Relaxed structures from a DFT study of the reaction NH3(g) → NH2* + H* (dissociative adsorption; NH2 goes to the Si atom and H to the Ge atom) at the two atoms of one dimer (bare Si and bare Ge) on clean Si(001)-2×1

They can include metastable forms and reference structures, such as a clean host or a free molecule. Learned potentials proposed many of the starting structures, and made any amorphous part.

A slab (GeH35NSi111), relaxed in r2SCAN+rVV10 with the first 64 atoms held:
148
Lattice="15.3748 0 0 0 15.3748 0 0 0 25" pbc="T T F"
H 1.922 0.789 6
H 5.766 0.789 6
H 9.609 0.789 6
H 13.453 0.789 6
H 1.922 3.055 6
H 5.766 3.055 6
H 9.609 3.055 6
H 13.453 3.055 6
H 1.922 4.633 6
H 5.766 4.633 6
H 9.609 4.633 6
H 13.453 4.633 6
H 1.922 6.899 6
H 5.766 6.899 6
H 9.609 6.899 6
H 13.453 6.899 6
H 1.922 8.476 6
H 5.766 8.476 6
H 9.609 8.476 6
H 13.453 8.476 6
H 1.922 10.742 6
H 5.766 10.742 6
H 9.609 10.742 6
H 13.453 10.742 6
H 1.922 12.32 6
H 5.766 12.32 6
H 9.609 12.32 6
H 13.453 12.32 6
H 1.922 14.586 6
H 5.766 14.586 6
H 9.609 14.586 6
H 13.453 14.586 6
Si 1.922 1.922 6.968
Si 5.766 1.922 6.968
Si 9.609 1.922 6.968
Si 13.453 1.922 6.968
Si 1.922 5.766 6.968
Si 5.766 5.766 6.968
Si 9.609 5.766 6.968
Si 13.453 5.766 6.968
Si 1.922 9.609 6.968
Si 5.766 9.609 6.968
Si 9.609 9.609 6.968
Si 13.453 9.609 6.968
Si 1.922 13.453 6.968
Si 5.766 13.453 6.968
Si 9.609 13.453 6.968
Si 13.453 13.453 6.968
Si 0 1.922 8.327
Si 3.844 1.922 8.327
Si 7.687 1.922 8.327
Si 11.531 1.922 8.327
Si 0 5.766 8.327
Si 3.844 5.766 8.327
Si 7.687 5.766 8.327
Si 11.531 5.766 8.327
Si 0 9.609 8.327
Si 3.844 9.609 8.327
Si 7.687 9.609 8.327
Si 11.531 9.609 8.327
Si 0 13.453 8.327
Si 3.844 13.453 8.327
Si 7.687 13.453 8.327
Si 11.531 13.453 8.327
Si 3.909 0 9.681
Si 7.673 0 9.686
Si 11.591 0 9.686
Si 15.356 0 9.686
Si 3.86 3.843 9.683
Si 7.632 3.844 9.684
Si 11.549 3.842 9.687
Si 15.309 3.843 9.684
Si 3.907 7.688 9.677
Si 7.672 7.687 9.681
Si 11.596 7.687 9.68
Si 15.353 7.688 9.685
Si 3.86 11.532 9.684
Si 7.632 11.531 9.684
Si 11.549 11.533 9.687
Si 15.309 11.532 9.684
Si 1.954 0 10.938
Si 1.89 3.844 10.941
Si 1.952 7.688 10.931
Si 9.641 7.686 10.934
Si 1.89 11.532 10.942
Si 9.636 -0.001 10.952
Si 9.586 3.848 10.95
Si 9.586 11.522 10.95
Si 5.796 0.001 11.141
Si 13.479 0.001 11.145
Si 5.739 3.839 11.132
Si 13.424 3.847 11.147
Si 5.791 7.688 11.13
Si 13.478 7.688 11.146
Si 5.739 11.536 11.132
Si 13.424 11.528 11.147
Si 1.917 1.92 12.267
Si 9.608 1.924 12.28
Si 1.918 5.771 12.262
Si 9.616 5.772 12.263
Si 1.917 9.604 12.263
Si 9.615 9.599 12.265
Si 9.609 13.446 12.277
Si 1.918 13.455 12.269
Si 5.766 1.922 12.548
Si 5.77 5.761 12.529
Si 5.771 9.615 12.53
Si 5.767 13.453 12.547
Si 13.446 1.923 12.553
Si 13.439 5.768 12.559
Si 13.438 9.607 12.558
Si 13.446 13.453 12.554
Si 3.738 1.813 13.798
Si 11.422 1.819 13.819
Si 0.102 2.024 13.805
Si 7.786 2.037 13.815
Si 0.106 5.667 13.805
Si 7.81 5.689 13.75
Si 3.746 5.872 13.782
Si 11.412 5.882 13.819
Si 3.746 9.507 13.781
Si 11.411 9.497 13.82
Si 0.104 9.708 13.805
Si 7.809 9.687 13.754
Si 0.102 13.347 13.806
Si 7.788 13.342 13.811
Si 3.74 13.565 13.8
Si 11.421 13.561 13.817
Si 8.673 0.003 14.544
Si 2.854 3.846 14.522
Si 10.53 3.853 14.52
Si 2.855 11.533 14.524
Si 10.531 11.527 14.52
Si 0.992 15.373 14.539
Si 1 7.688 14.556
Si 8.47 7.687 14.795
Si 8.305 3.879 15.236
Si 8.307 11.501 15.234
Si 3.219 0.002 15.264
Si 10.896 0.002 15.266
Si 0.635 3.846 15.254
Si 3.25 7.69 15.252
Si 0.634 11.528 15.256
Ge 10.887 7.688 15.42
H 6.491 7.69 16.331
N 7.501 7.675 16.491
H 7.718 6.834 17.025
H 7.739 8.49 17.056

A slab (GeH35NSi111), relaxed in r2SCAN+rVV10 with the first 64 atoms held:
148
Lattice="15.3748 0 0 0 15.3748 0 0 0 25" pbc="T T F"
H 1.922 0.789 6
H 5.766 0.789 6
H 9.609 0.789 6
H 13.453 0.789 6
H 1.922 3.055 6
H 5.766 3.055 6
H 9.609 3.055 6
H 13.453 3.055 6
H 1.922 4.633 6
H 5.766 4.633 6
H 9.609 4.633 6
H 13.453 4.633 6
H 1.922 6.899 6
H 5.766 6.899 6
H 9.609 6.899 6
H 13.453 6.899 6
H 1.922 8.476 6
H 5.766 8.476 6
H 9.609 8.476 6
H 13.453 8.476 6
H 1.922 10.742 6
H 5.766 10.742 6
H 9.609 10.742 6
H 13.453 10.742 6
H 1.922 12.32 6
H 5.766 12.32 6
H 9.609 12.32 6
H 13.453 12.32 6
H 1.922 14.586 6
H 5.766 14.586 6
H 9.609 14.586 6
H 13.453 14.586 6
Si 1.922 1.922 6.968
Si 5.766 1.922 6.968
Si 9.609 1.922 6.968
Si 13.453 1.922 6.968
Si 1.922 5.766 6.968
Si 5.766 5.766 6.968
Si 9.609 5.766 6.968
Si 13.453 5.766 6.968
Si 1.922 9.609 6.968
Si 5.766 9.609 6.968
Si 9.609 9.609 6.968
Si 13.453 9.609 6.968
Si 1.922 13.453 6.968
Si 5.766 13.453 6.968
Si 9.609 13.453 6.968
Si 13.453 13.453 6.968
Si 0 1.922 8.327
Si 3.844 1.922 8.327
Si 7.687 1.922 8.327
Si 11.531 1.922 8.327
Si 0 5.766 8.327
Si 3.844 5.766 8.327
Si 7.687 5.766 8.327
Si 11.531 5.766 8.327
Si 0 9.609 8.327
Si 3.844 9.609 8.327
Si 7.687 9.609 8.327
Si 11.531 9.609 8.327
Si 0 13.453 8.327
Si 3.844 13.453 8.327
Si 7.687 13.453 8.327
Si 11.531 13.453 8.327
Si 3.904 0.002 9.678
Si 7.676 0.002 9.684
Si 11.588 0 9.689
Si 15.349 -0.001 9.688
Si 3.862 3.843 9.687
Si 7.628 3.845 9.684
Si 11.545 3.846 9.689
Si 15.312 3.843 9.681
Si 3.901 7.685 9.676
Si 7.673 7.685 9.681
Si 11.59 7.687 9.687
Si 15.348 7.688 9.688
Si 3.859 11.531 9.684
Si 7.638 11.53 9.68
Si 11.56 11.53 9.682
Si 15.311 11.532 9.68
Si 1.95 0.001 10.935
Si 1.891 3.843 10.942
Si 1.948 7.686 10.935
Si 9.633 7.688 10.95
Si 1.89 11.531 10.941
Si 9.593 11.526 10.94
Si 9.634 0.001 10.958
Si 9.577 3.854 10.954
Si 5.793 0.008 11.128
Si 5.741 3.843 11.142
Si 13.428 3.842 11.14
Si 5.79 7.678 11.124
Si 5.745 11.531 11.127
Si 13.435 11.53 11.145
Si 13.474 7.693 11.153
Si 13.474 15.366 11.153
Si 1.928 1.919 12.266
Si 9.612 1.93 12.278
Si 1.925 5.768 12.266
Si 9.618 5.776 12.289
Si 1.92 9.606 12.264
Si 9.678 9.609 12.264
Si 9.672 13.443 12.265
Si 1.921 13.456 12.265
Si 5.769 5.768 12.547
Si 13.455 5.76 12.55
Si 5.752 9.601 12.519
Si 5.754 13.457 12.523
Si 5.773 1.92 12.55
Si 13.458 1.923 12.551
Si 13.431 9.615 12.564
Si 13.433 13.446 12.566
Si 7.799 9.606 13.733
Si 7.801 13.43 13.738
Si 3.745 1.812 13.8
Si 11.434 1.829 13.81
Si 0.114 2.027 13.803
Si 7.796 2.044 13.814
Si 0.11 5.657 13.803
Si 7.786 5.658 13.818
Si 3.742 5.877 13.798
Si 11.44 5.86 13.819
Si 3.74 9.494 13.794
Si 11.414 9.642 13.83
Si 0.099 9.713 13.795
Si 0.101 13.347 13.798
Si 11.412 13.411 13.831
Si 3.74 13.569 13.796
Si 8.736 0.04 14.525
Si 2.869 3.844 14.534
Si 10.533 3.847 14.535
Si 8.749 7.639 14.544
Si 0.991 7.689 14.537
Si 2.864 11.531 14.519
Si 0.994 15.37 14.538
Si 8.692 11.516 14.792
Si 0.647 11.528 15.242
Si 11.009 11.524 15.225
Si 10.938 15.332 15.175
Si 3.224 0.002 15.267
Si 0.648 3.842 15.257
Si 8.307 3.849 15.276
Si 3.222 7.687 15.265
Ge 11.011 7.733 15.351
H 6.867 11.496 16.572
N 7.886 11.521 16.584
H 8.226 10.716 17.108
H 8.185 12.356 17.085
